Relaxed point defects in CuC2N3 (Cmcm)

Each is one defect in a periodic cell, named by the atoms that it adds and removes. Nearby atoms may have rearranged, and its site needn't be the most stable one. Unless it was free, the lattice is the bulk crystal's, which may come from another functional.

C in place of one Cu atom (C37Cu17N54, atomic moments summing to 0.7 μB), loosely relaxed in r2SCAN+rVV10:
108
Lattice="5.0557 -8.6858 0 -5.0557 -8.6858 0 0 0 -15.6106" pbc="T T T"
Cu -1.653 -14.39 -15.56
Cu -1.667 -8.689 -15.554
Cu -1.329 -2.47 -15.597
Cu 1.341 -2.468 -15.593
Cu 1.679 -8.688 -15.54
Cu 0.024 -5.84 -15.523
N 0.003 -17.298 -14.95
N 1.646 -13.773 -13.953
N 0.001 -10.869 -14.014
N -1.643 -13.759 -13.897
N -1.741 -7.982 -13.905
N 1.746 -7.973 -13.893
N 0.002 -5.104 -13.886
C -0.001 -17.117 -13.753
N -3.266 -10.938 -13.821
N 3.269 -10.939 -13.829
C -0.005 -10.473 -12.911
C -1.643 -13.392 -12.787
C 1.63 -13.404 -12.844
C -1.765 -7.602 -12.797
C 1.761 -7.597 -12.784
C -0.004 -4.717 -12.781
C -3.227 -10.595 -12.701
C 3.217 -10.596 -12.71
N -0.007 -16.614 -12.597
N -0.014 -9.872 -11.776
N 1.588 -12.833 -11.696
N -1.811 -7.019 -11.653
N -1.622 -12.823 -11.637
N 3.105 -10.057 -11.551
N 1.793 -7.017 -11.638
N -0.013 -4.136 -11.633
N -3.136 -10.052 -11.542
C -0.007 -16.807 -11.322
C -0.005 -10.425 -10.618
C -1.656 -13.403 -10.495
C 1.628 -13.403 -10.549
C -1.755 -7.589 -10.503
C 1.745 -7.59 -10.49
C -0.01 -4.719 -10.488
C -3.275 -10.602 -10.399
C 3.255 -10.605 -10.408
N -0.01 -16.825 -10.136
N 0.001 -10.771 -9.498
N -1.674 -13.779 -9.388
N 1.646 -13.77 -9.438
N 1.713 -7.956 -9.377
N -1.719 -7.95 -9.389
N -0.01 -5.091 -9.377
N -3.396 -10.927 -9.279
N 3.38 -10.93 -9.288
Cu -0.01 -17.316 -8.258
Cu 1.712 -14.412 -7.779
Cu 0.01 -11.471 -7.846
Cu -1.683 -8.674 -7.749
Cu 1.687 -8.676 -7.736
Cu -0.003 -5.787 -7.724
Cu 3.343 -5.779 -7.747
Cu -1.635 -2.967 -7.654
Cu 1.627 -2.967 -7.646
N 0.002 -0.458 -6.411
N 0.01 -12.211 -6.21
N -1.693 -9.385 -6.104
N 1.709 -9.382 -6.088
N -0.001 -6.495 -6.074
N -3.312 -6.418 -6.14
N 3.31 -6.433 -6.093
N -1.633 -3.614 -5.991
N 1.639 -3.618 -5.984
C 0.004 -0.698 -5.252
C 0.014 -12.61 -5.107
C -1.694 -9.762 -4.995
C 1.714 -9.76 -4.979
C 0.008 -6.88 -4.968
C -3.285 -6.79 -5.032
C 3.303 -6.793 -4.981
C -1.64 -3.968 -4.876
C 1.662 -3.971 -4.868
N 0.02 -13.211 -3.973
N 0.009 -1.143 -4.045
N -1.698 -10.344 -3.85
N -3.246 -7.374 -3.891
N 1.726 -10.342 -3.835
N 0.021 -7.469 -3.827
N 3.29 -7.367 -3.833
N -1.653 -4.528 -3.721
N 1.697 -4.529 -3.713
C 0.015 -12.656 -2.813
C 0.008 -0.762 -2.836
C -1.682 -9.769 -2.702
C 1.706 -9.769 -2.686
C 0.016 -6.903 -2.674
C -3.302 -6.796 -2.747
C 3.33 -6.784 -2.69
C -1.634 -3.906 -2.593
C 1.666 -3.905 -2.586
N 0.013 -12.311 -1.694
N 0.007 -0.534 -1.662
N -1.67 -9.402 -1.589
N 1.691 -9.402 -1.574
N 0.014 -6.547 -1.559
N -3.35 -6.429 -1.638
N 3.37 -6.413 -1.582
N -1.625 -3.48 -1.501
N 1.652 -3.477 -1.494
C 0.009 -0.942 -0.323
Cu 1.647 -14.394 -0.01
Cu 0.005 -11.61 -0.041

C in place of one Cu atom (C37Cu17N54, charge +2, atomic moments summing to 1 μB), loosely relaxed in r2SCAN+rVV10:
108
Lattice="5.0557 -8.6858 0 -5.0557 -8.6858 0 0 0 -15.6106" pbc="T T T"
Cu -1.643 -14.39 -15.584
Cu -1.576 -8.613 -15.588
Cu 1.557 -8.606 -15.579
Cu -1.37 -2.495 -15.56
Cu 1.399 -2.483 -15.553
Cu -0.009 -5.868 -15.528
N 0.004 -17.332 -14.952
N 1.653 -13.734 -13.979
N 0.001 -10.819 -14.018
N -1.644 -13.747 -13.926
N -1.729 -7.932 -13.932
N 1.692 -7.927 -13.92
N -0.003 -5.063 -13.919
N -3.27 -10.858 -13.803
N 3.28 -10.857 -13.821
C 0.004 -17.186 -13.736
C 1.636 -13.38 -12.864
C -0.007 -10.439 -12.908
C -1.637 -13.387 -12.813
C -1.752 -7.569 -12.817
C 1.729 -7.567 -12.804
C -0.006 -4.688 -12.809
C -3.21 -10.58 -12.666
C 3.205 -10.573 -12.687
N 0.002 -16.727 -12.589
N -0.019 -9.852 -11.768
N -1.609 -12.828 -11.66
N 1.598 -12.824 -11.709
N -1.821 -7.001 -11.668
N 1.809 -7.004 -11.654
N -0.011 -4.114 -11.658
N -3.098 -10.076 -11.501
N 3.076 -10.067 -11.523
C -0.001 -16.881 -11.301
C 1.629 -13.404 -10.567
C -0.008 -10.415 -10.614
C -1.642 -13.41 -10.518
C -1.749 -7.568 -10.517
C 1.745 -7.575 -10.505
C -0.007 -4.707 -10.515
C -3.242 -10.644 -10.365
C 3.224 -10.634 -10.386
N -0.004 -16.905 -10.12
N 1.641 -13.78 -9.458
N -0.002 -10.777 -9.499
N -1.658 -13.787 -9.411
N -1.717 -7.931 -9.404
N 1.722 -7.941 -9.393
N -0.004 -5.09 -9.408
N -3.362 -10.99 -9.253
N 3.344 -10.981 -9.275
Cu 0 -0.001 -8.233
Cu 0.013 -11.496 -7.852
Cu 1.713 -14.418 -7.797
Cu -1.644 -8.619 -7.751
Cu -0.001 -5.795 -7.756
Cu 3.346 -5.751 -7.756
Cu 1.666 -8.651 -7.747
Cu -1.69 -3.047 -7.656
Cu 1.679 -3.076 -7.642
N 0.009 -0.507 -6.364
N 0.006 -12.236 -6.214
N -3.33 -6.441 -6.163
N -1.679 -9.38 -6.123
N 1.705 -9.382 -6.108
N 0.003 -6.503 -6.104
N 3.332 -6.451 -6.117
N -1.662 -3.662 -5.986
N 1.66 -3.678 -5.967
C 0.013 -0.732 -5.207
C 0.008 -12.619 -5.106
C -3.303 -6.801 -5.05
C -1.681 -9.754 -5.014
C 1.713 -9.756 -4.998
C 0.007 -6.877 -4.993
C 3.318 -6.809 -5.003
C -1.657 -3.994 -4.866
C 1.669 -4.007 -4.845
N 0.01 -13.206 -3.963
N 0.02 -1.147 -3.979
N -1.699 -10.33 -3.863
N -3.269 -7.377 -3.903
N 3.301 -7.381 -3.854
N 1.747 -10.33 -3.847
N 0.012 -7.456 -3.847
N -1.627 -4.518 -3.693
N 1.653 -4.528 -3.671
C 0.01 -12.646 -2.808
C -3.317 -6.793 -2.761
C 0.013 -0.816 -2.784
C -1.674 -9.747 -2.72
C 1.69 -9.749 -2.704
C 0.006 -6.9 -2.693
C 3.338 -6.798 -2.711
C -1.614 -3.869 -2.593
C 1.647 -3.876 -2.572
N 0.012 -12.294 -1.69
N -3.357 -6.427 -1.651
N -1.676 -9.371 -1.608
N 1.667 -9.376 -1.592
N 0.001 -6.558 -1.571
N 3.374 -6.432 -1.6
N 0.009 -0.571 -1.602
N -1.599 -3.399 -1.519
N 1.643 -3.402 -1.499
C 0.012 -0.973 -0.289
Cu 1.652 -14.379 -0.028
Cu 0.003 -11.583 -0.037

One interstitial C atom (C37Cu18N54, charge +2), loosely relaxed in r2SCAN+rVV10:
109
Lattice="5.0557 -8.6858 0 -5.0557 -8.6858 0 0 0 -15.6106" pbc="T T T"
Cu 1.937 -9.126 -15.575
Cu 4.776 -9.143 -15.573
Cu 0.022 -5.652 -15.605
Cu 1.633 -14.401 -15.512
Cu -1.799 -3.645 -15.168
C 3.347 -10.38 -14.825
N 0.034 -16.738 -14.113
N -1.673 -13.706 -14.076
N -3.365 -10.823 -14.077
N -0.029 -10.823 -14.06
N 1.628 -8.051 -14.108
N 1.873 -13.393 -13.992
N -1.701 -7.826 -14.002
N -0.156 -4.756 -14.025
N 3.357 -10.363 -13.528
C 0.013 -16.329 -13.009
C -1.695 -13.359 -12.954
C -3.377 -10.462 -12.96
C 1.643 -7.635 -13.007
C -0.021 -10.461 -12.943
C -1.703 -7.498 -12.875
C -0.074 -4.553 -12.859
C 1.74 -13.231 -12.818
C 3.36 -10.264 -12.341
N -0.016 -15.725 -11.881
N 1.661 -7.027 -11.881
N -1.722 -12.799 -11.8
N -3.432 -9.887 -11.813
N 0.029 -9.883 -11.798
N -1.709 -6.952 -11.71
N -0.01 -4.09 -11.674
N 1.582 -12.812 -11.635
N 3.36 -9.851 -11.179
C 0.058 -16.222 -10.696
C -3.376 -10.456 -10.658
C 1.605 -7.527 -10.697
C -1.703 -13.373 -10.649
C -0.019 -10.449 -10.641
C -1.698 -7.565 -10.576
C 1.684 -13.401 -10.491
C -0.033 -4.695 -10.534
C 3.371 -10.378 -10.017
N 0.084 -16.531 -9.565
N 1.591 -7.837 -9.565
N -1.692 -13.74 -9.535
N -3.356 -10.821 -9.545
N -0.033 -10.81 -9.527
N -1.692 -7.962 -9.474
N 1.708 -13.788 -9.388
N -0.03 -5.086 -9.43
N 3.383 -10.702 -8.898
Cu 0.132 -17.142 -7.864
Cu -1.69 -14.423 -7.869
Cu -3.257 -11.533 -7.894
Cu -0.126 -11.506 -7.872
Cu 1.551 -8.456 -7.867
Cu -1.685 -8.681 -7.824
Cu 0.005 -5.819 -7.77
Cu -3.332 -5.855 -7.74
Cu -1.634 -2.821 -7.342
N 1.66 -9.3 -6.264
N 1.726 -3.589 -6.258
N 0.042 -0.614 -6.26
N -0.036 -12.265 -6.243
N -1.679 -9.376 -6.164
N 3.375 -6.505 -6.243
N -3.358 -6.534 -6.064
N 0.012 -6.535 -6.109
N -1.666 -3.753 -5.838
C 1.673 -9.72 -5.168
C 0.036 -1.034 -5.164
C -0.009 -12.646 -5.134
C -1.674 -9.743 -5.051
C 3.38 -6.882 -5.132
C 1.708 -3.967 -5.149
C 0.043 -6.891 -4.992
C -3.39 -6.886 -4.945
C -1.672 -4.174 -4.751
N 0.03 -13.228 -3.991
N 1.666 -10.343 -4.048
N 3.384 -7.468 -3.989
N 1.675 -4.548 -4.004
N 0.058 -1.658 -4.045
N -1.667 -10.316 -3.902
N 0.076 -7.46 -3.841
N -3.425 -7.449 -3.791
N -1.68 -4.774 -3.622
C 1.714 -9.864 -2.863
C 1.717 -3.989 -2.85
C -0.012 -1.186 -2.859
C 0.003 -12.671 -2.837
C -1.672 -9.743 -2.754
C 3.382 -6.893 -2.839
C 0.089 -6.907 -2.683
C -3.446 -6.9 -2.632
C -1.648 -4.16 -2.498
N -0.013 -12.322 -1.717
N 1.714 -9.581 -1.725
N 3.382 -6.511 -1.731
N 1.747 -3.641 -1.731
N -0.027 -0.91 -1.718
N -1.675 -9.375 -1.639
N 0.104 -6.556 -1.563
N -3.466 -6.553 -1.509
N -1.603 -3.728 -1.412
Cu -1.677 -14.353 -0.138
Cu -3.261 -11.572 -0.1
Cu -0.075 -11.576 -0.083
Cu -1.686 -8.552 -0.038

One interstitial C atom (C37Cu18N54), loosely relaxed in r2SCAN+rVV10:
109
Lattice="5.0557 -8.6858 0 -5.0557 -8.6858 0 0 0 -15.6106" pbc="T T T"
Cu -3.243 -5.757 -15.584
Cu 1.635 -2.815 -15.56
Cu -1.712 -8.64 -15.512
Cu -0.117 -12.005 -15.376
Cu 1.184 -9.752 -15.369
Cu 0.416 -5.819 -15.419
C 1.833 -6.935 -14.454
N -1.305 -13.481 -14.289
N 1.59 -8.269 -14.127
N -0.064 -16.569 -14.043
N 3.381 -10.852 -14.001
N 0.147 -10.83 -13.953
N 1.828 -13.736 -13.936
N -3.373 -10.771 -13.92
N -1.637 -7.93 -13.863
N 0.016 -4.904 -13.871
C -1.498 -13.299 -13.129
C 1.751 -7.379 -13.122
C 0.007 -16.23 -12.921
C 3.428 -10.495 -12.884
C 1.792 -13.377 -12.82
C 0.034 -10.555 -12.805
C -3.352 -10.43 -12.798
C -1.619 -7.572 -12.747
C 0.042 -4.609 -12.734
N -1.695 -12.854 -11.954
N 1.794 -7.074 -11.866
N 0.09 -15.677 -11.766
N 1.738 -12.802 -11.672
N -0.035 -9.987 -11.663
N 3.479 -9.922 -11.737
N -3.321 -9.88 -11.639
N -1.585 -7.01 -11.593
N 0.046 -4.098 -11.556
C -1.665 -13.42 -10.803
C 1.697 -7.754 -10.773
C 0.037 -16.252 -10.618
C 3.435 -10.482 -10.582
C 1.725 -13.378 -10.522
C -3.317 -10.478 -10.501
C -0.016 -10.539 -10.503
C -1.628 -7.592 -10.447
C 0.068 -4.717 -10.431
N -1.68 -13.76 -9.682
N 1.666 -8.096 -9.648
N 0.009 -16.618 -9.506
N 3.402 -10.83 -9.464
N 1.704 -13.748 -9.411
N -3.304 -10.872 -9.398
N -0.009 -10.888 -9.386
N -1.656 -7.968 -9.338
N 0.083 -5.128 -9.333
Cu -1.686 -14.382 -7.997
Cu -0.009 -17.331 -7.856
Cu 1.64 -8.71 -7.946
Cu 1.673 -14.467 -7.764
Cu 3.336 -11.515 -7.805
Cu -3.285 -11.575 -7.749
Cu 0.021 -11.526 -7.717
Cu -1.678 -8.664 -7.68
Cu 0.086 -5.823 -7.673
N 3.383 -6.376 -6.336
N 1.668 -9.3 -6.232
N -1.697 -3.581 -6.176
N -0.013 -0.692 -6.218
N 0.027 -12.222 -6.07
N -3.395 -6.499 -6.12
N 1.715 -3.586 -6.096
N -1.674 -9.388 -6.039
N 0.035 -6.512 -6.018
C 3.377 -6.771 -5.231
C 1.681 -9.643 -5.107
C -1.687 -3.968 -5.071
C -0.009 -1.061 -5.106
C 0.026 -12.629 -4.971
C -3.381 -6.873 -5.009
C 1.7 -3.949 -4.983
C -1.676 -9.764 -4.93
C 0.013 -6.866 -4.901
N 3.354 -7.379 -4.105
N 1.728 -10.226 -3.973
N 0.004 -1.634 -3.957
N 0.028 -13.256 -3.854
N -3.372 -7.452 -3.863
N -1.671 -4.558 -3.93
N -1.67 -10.345 -3.784
N -0.018 -7.432 -3.75
N 1.688 -4.519 -3.832
C 3.386 -6.872 -2.923
C 1.591 -9.835 -2.758
C -1.695 -3.988 -2.779
C -0.037 -1.055 -2.811
C -0.031 -12.766 -2.665
C -3.332 -6.874 -2.716
C 1.657 -3.947 -2.685
C -1.717 -9.771 -2.636
C 0.024 -6.859 -2.6
N 3.422 -6.572 -1.79
N -1.713 -3.622 -1.667
N -0.062 -0.681 -1.701
N 1.489 -9.693 -1.595
N -3.292 -6.504 -1.605
N 1.622 -3.575 -1.574
N -0.085 -12.5 -1.527
N -1.766 -9.398 -1.527
N 0.037 -6.475 -1.493
Cu 5.009 -8.614 -0.073
Cu 3.315 -11.563 -0.037
Cu 3.099 -6.052 -0.029

One interstitial C atom (C37Cu18N54, charge -2), loosely relaxed in r2SCAN+rVV10:
109
Lattice="5.0557 -8.6858 0 -5.0557 -8.6858 0 0 0 -15.6106" pbc="T T T"
Cu -1.726 -8.616 -15.567
Cu -0.005 -12.064 -15.493
Cu 1.72 -8.614 -15.549
Cu 0.019 -5.676 -15.514
Cu 2.825 -12.452 -15.186
Cu -2.855 -12.444 -15.229
Cu -0.042 -1.036 -15.205
N -1.662 -13.585 -14.227
N 1.625 -13.595 -14.193
N -0.034 -16.88 -14.084
N -3.53 -10.874 -14.103
N 3.488 -10.868 -14.069
N -0.02 -10.946 -14.024
N -1.738 -7.926 -13.917
N 1.689 -7.92 -13.901
N -0.016 -5.034 -13.838
C -0.028 -15.828 -13.58
C -1.28 -13.734 -13.015
C 1.222 -13.741 -12.988
C -3.413 -10.594 -12.954
C 3.362 -10.59 -12.921
C -0.026 -10.526 -12.93
C -1.738 -7.591 -12.794
C 1.668 -7.585 -12.778
C -0.033 -14.687 -12.678
C -0.022 -4.69 -12.718
N -1.759 -13.028 -11.947
N 1.681 -13.028 -11.915
N -3.306 -10.068 -11.791
N 3.233 -10.072 -11.757
N -0.038 -9.899 -11.801
N -1.742 -7.049 -11.633
N 1.63 -7.044 -11.617
N -0.034 -4.134 -11.565
N -0.077 -15.052 -11.331
C -1.68 -13.38 -10.723
C 1.614 -13.385 -10.693
C -0.022 -10.492 -10.659
C -3.379 -10.576 -10.616
C 3.33 -10.582 -10.584
C -0.016 -15.964 -10.49
C -1.725 -7.644 -10.499
C 1.673 -7.639 -10.484
C -0.029 -4.716 -10.424
N -0.01 -10.877 -9.554
N 0.009 -16.645 -9.508
N -1.805 -13.507 -9.548
N 1.738 -13.532 -9.521
N -3.415 -10.862 -9.477
N 3.38 -10.875 -9.448
N -1.703 -8.038 -9.396
N 1.692 -8.035 -9.382
N -0.028 -5.09 -9.315
Cu -1.664 -14.236 -7.919
Cu 1.657 -14.247 -7.882
Cu 0.01 -11.696 -7.948
Cu -3.405 -11.499 -7.774
Cu -1.71 -8.763 -7.758
Cu -5.04 -8.684 -7.847
Cu 3.409 -11.506 -7.744
Cu 1.727 -8.764 -7.746
Cu -0.009 -5.776 -7.663
N -3.332 -6.334 -6.256
N 3.376 -6.332 -6.294
N 0.022 -12.256 -6.239
N -1.651 -9.408 -6.091
N 1.704 -9.41 -6.078
N 1.667 -3.458 -6.073
N 0.034 -0.593 -6.13
N 0.016 -6.475 -6.016
N -1.629 -3.457 -6.036
C -3.303 -6.76 -5.164
C 3.375 -6.758 -5.2
C 0.03 -12.614 -5.122
C -1.637 -9.77 -4.977
C 1.716 -9.767 -4.962
C 1.684 -3.822 -4.955
C 0.042 -0.934 -5.002
C 0.034 -6.858 -4.91
C -1.629 -3.817 -4.915
N -3.244 -7.4 -4.051
N 3.363 -7.401 -4.088
N 0.047 -13.208 -3.988
N 0.069 -1.533 -3.875
N -1.608 -10.344 -3.831
N 1.734 -10.339 -3.814
N 0.061 -7.443 -3.767
N -1.624 -4.414 -3.781
N 1.717 -4.422 -3.823
C -3.383 -6.909 -2.869
C 3.44 -6.903 -2.904
C 0.024 -12.691 -2.81
C -1.653 -9.758 -2.687
C 1.718 -9.753 -2.67
C 0.038 -6.848 -2.628
C -1.699 -3.964 -2.572
C 1.735 -3.961 -2.616
C 0.019 -1.184 -2.635
N 3.508 -6.628 -1.768
N 0.008 -12.409 -1.673
N -3.492 -6.637 -1.736
N -1.682 -9.359 -1.587
N 1.704 -9.355 -1.57
N 0.024 -6.465 -1.522
N 1.759 -3.742 -1.461
N -0.013 -1.104 -1.463
N -1.76 -3.754 -1.416
Cu 1.352 -14.551 -0.112
Cu -1.373 -14.542 -0.143

One interstitial C atom (C37Cu18N54, charge -3, atomic moments summing to 0.7 μB), loosely relaxed in r2SCAN+rVV10:
109
Lattice="5.0557 -8.6858 0 -5.0557 -8.6858 0 0 0 -15.6106" pbc="T T T"
Cu -1.268 -14.805 -15.587
Cu 1.223 -14.814 -15.553
Cu -1.827 -8.619 -15.535
Cu 1.83 -8.611 -15.498
Cu 0.002 -5.626 -15.519
Cu 0.015 -0.752 -15.366
Cu -2.906 -12.346 -15.253
Cu -0.041 -12.302 -15.307
Cu 2.849 -12.377 -15.216
N -1.67 -13.456 -14.301
N 1.64 -13.493 -14.25
C -0.034 -15.632 -14.074
N -3.505 -10.804 -14.118
N 3.433 -10.83 -14.061
N -0.034 -16.87 -13.977
N -0.015 -10.916 -13.979
N -1.764 -7.903 -13.894
N 1.722 -7.893 -13.859
N -0.006 -5.018 -13.829
C -1.287 -13.679 -13.086
C 1.216 -13.7 -13.049
C -3.412 -10.543 -12.966
C -0.046 -14.628 -12.858
C 3.342 -10.554 -12.913
C -0.027 -10.519 -12.876
C -1.753 -7.585 -12.767
C 1.672 -7.577 -12.733
C -0.02 -4.683 -12.707
N -1.809 -13.055 -11.982
N 1.697 -13.053 -11.936
N -3.319 -10.05 -11.787
N 3.233 -10.061 -11.733
N -0.044 -9.92 -11.726
N -0.128 -15.142 -11.57
N -1.731 -7.06 -11.599
N 1.57 -7.062 -11.564
N -0.038 -4.141 -11.548
C -1.675 -13.448 -10.775
C 0.004 -15.978 -10.678
C 1.587 -13.45 -10.732
C -3.362 -10.591 -10.63
C 3.313 -10.603 -10.579
C -0.024 -10.536 -10.596
C -1.712 -7.661 -10.471
C 1.668 -7.669 -10.443
C -0.035 -4.725 -10.412
N 0.061 -16.622 -9.662
N 1.673 -13.653 -9.563
N -1.764 -13.618 -9.601
N -3.375 -10.91 -9.498
N -0.011 -10.944 -9.498
N 3.35 -10.926 -9.448
N -1.675 -8.059 -9.37
N 1.713 -8.081 -9.347
N -0.039 -5.099 -9.302
Cu 0.077 -17.206 -7.951
Cu -1.584 -14.315 -7.955
Cu 1.547 -14.384 -7.924
Cu 0.008 -11.743 -7.873
Cu -3.358 -11.58 -7.815
Cu 3.36 -11.574 -7.756
Cu -1.725 -8.768 -7.728
Cu 1.78 -8.827 -7.719
Cu -0.014 -5.784 -7.65
N 3.403 -6.317 -6.284
N -3.365 -6.344 -6.242
N 0.044 -0.458 -6.238
N 0.03 -12.241 -6.141
N -1.665 -9.403 -6.055
N 1.684 -3.485 -6.099
N 1.745 -9.426 -6.033
N 0.009 -6.489 -6.003
N -1.635 -3.495 -6.048
C 3.388 -6.711 -5.176
C -3.318 -6.729 -5.133
C 0.046 -0.829 -5.119
C 0.038 -12.589 -5.02
C 1.69 -3.836 -4.976
C -1.648 -9.767 -4.942
C 1.739 -9.774 -4.915
C 0.033 -6.867 -4.895
C -1.624 -3.844 -4.925
N 3.378 -7.342 -4.059
N -3.248 -7.349 -4.012
N 0.059 -1.456 -4.002
N 0.056 -13.18 -3.885
N -1.612 -10.346 -3.798
N 1.733 -10.341 -3.765
N 0.065 -7.449 -3.751
N -1.605 -4.431 -3.787
N 1.711 -4.427 -3.84
C 3.405 -6.877 -2.857
C -3.35 -6.884 -2.814
C 0.027 -1.112 -2.76
C 0.026 -12.681 -2.693
C -1.67 -9.764 -2.651
C 1.742 -9.758 -2.617
C 0.036 -6.844 -2.614
C -1.682 -3.964 -2.583
C 1.721 -3.955 -2.634
N -3.413 -6.649 -1.666
N 3.42 -6.644 -1.707
N 0.005 -12.419 -1.55
N -1.712 -9.37 -1.551
N 0.007 -1.039 -1.586
N 1.747 -9.368 -1.515
N 0.018 -6.447 -1.514
N 1.734 -3.729 -1.481
N -1.737 -3.742 -1.43

One interstitial C atom (C37Cu18N54, charge -1, atomic moments summing to 0.9 μB), loosely relaxed in r2SCAN+rVV10:
109
Lattice="5.0557 -8.6858 0 -5.0557 -8.6858 0 0 0 -15.6106" pbc="T T T"
Cu -1.693 -8.632 -15.567
Cu 1.666 -8.618 -15.558
Cu 0.001 -5.789 -15.507
Cu -2.829 -12.471 -15.22
Cu 2.768 -12.468 -15.208
Cu -0.04 -1.035 -15.189
N -1.649 -13.569 -14.186
N 1.601 -13.576 -14.171
N -0.032 -16.891 -14.063
N -3.523 -10.938 -14.113
N 3.47 -10.934 -14.094
N -0.019 -10.844 -14.041
N -1.741 -7.924 -13.926
N 1.688 -7.916 -13.914
N -0.021 -5.087 -13.858
C -0.029 -15.835 -13.565
C -1.275 -13.724 -12.973
C 1.215 -13.728 -12.961
C -3.407 -10.645 -12.965
C 3.35 -10.642 -12.946
C -0.026 -10.469 -12.931
C -1.747 -7.595 -12.801
C 1.675 -7.589 -12.788
C -0.025 -4.729 -12.741
C -0.032 -14.695 -12.65
N -1.762 -13.031 -11.914
N 1.688 -13.025 -11.902
N -3.302 -10.107 -11.813
N 3.233 -10.111 -11.792
N -0.036 -9.879 -11.79
N -1.762 -7.055 -11.64
N 1.651 -7.05 -11.627
N -0.031 -4.157 -11.597
N -0.059 -15.061 -11.313
C -1.688 -13.395 -10.689
C 1.627 -13.394 -10.679
C -0.018 -10.48 -10.652
C -3.381 -10.595 -10.627
C 3.336 -10.605 -10.61
C -0.014 -15.99 -10.482
C -1.732 -7.648 -10.504
C 1.684 -7.646 -10.492
C -0.027 -4.728 -10.449
N -0.006 -10.874 -9.551
N 0.005 -16.683 -9.513
N -1.813 -13.535 -9.519
N 1.754 -13.549 -9.511
N -3.416 -10.866 -9.486
N 3.386 -10.886 -9.471
N -1.703 -8.04 -9.401
N 1.698 -8.043 -9.391
N -0.026 -5.093 -9.338
Cu -1.73 -14.245 -7.876
Cu 1.725 -14.247 -7.862
Cu 0.029 -11.665 -7.938
Cu -3.413 -11.477 -7.771
Cu 3.415 -11.498 -7.757
Cu -1.694 -8.756 -7.758
Cu 1.723 -8.762 -7.751
Cu -5.038 -8.71 -7.844
Cu -0.003 -5.78 -7.686
N 0.027 -12.266 -6.246
N -3.3 -6.335 -6.234
N 3.342 -6.333 -6.248
N -1.646 -9.407 -6.094
N 1.706 -9.41 -6.084
N 1.663 -3.44 -6.07
N 0.03 -0.589 -6.117
N 0.016 -6.475 -6.038
N -1.625 -3.451 -6.049
C 3.356 -6.76 -5.156
C 0.034 -12.627 -5.132
C -3.286 -6.76 -5.142
C -1.638 -9.771 -4.982
C 1.719 -9.77 -4.97
C 1.679 -3.811 -4.954
C 0.038 -0.93 -4.989
C 0.034 -6.867 -4.935
C -1.624 -3.813 -4.93
N 0.049 -13.211 -3.989
N -3.246 -7.388 -4.021
N 3.365 -7.393 -4.037
N 0.064 -1.527 -3.86
N -1.62 -10.346 -3.835
N 1.739 -10.342 -3.821
N 0.059 -7.459 -3.796
N -1.612 -4.41 -3.795
N 1.706 -4.416 -3.823
C 3.453 -6.879 -2.863
C 0.025 -12.656 -2.833
C -3.393 -6.884 -2.849
C -1.653 -9.759 -2.692
C 1.714 -9.753 -2.68
C 0.033 -6.879 -2.651
C -1.703 -3.97 -2.588
C 1.736 -3.971 -2.614
C 0.019 -1.184 -2.62
N 0.01 -12.324 -1.709
N -3.512 -6.588 -1.722
N 3.534 -6.575 -1.735
N -1.669 -9.368 -1.59
N 1.69 -9.361 -1.578
N 0.015 -6.513 -1.539
N 1.768 -3.759 -1.458
N -1.773 -3.763 -1.433
N -0.008 -1.106 -1.448
Cu -1.322 -14.484 -0.105
Cu 1.307 -14.496 -0.094
Cu -0.001 -11.738 -0.005
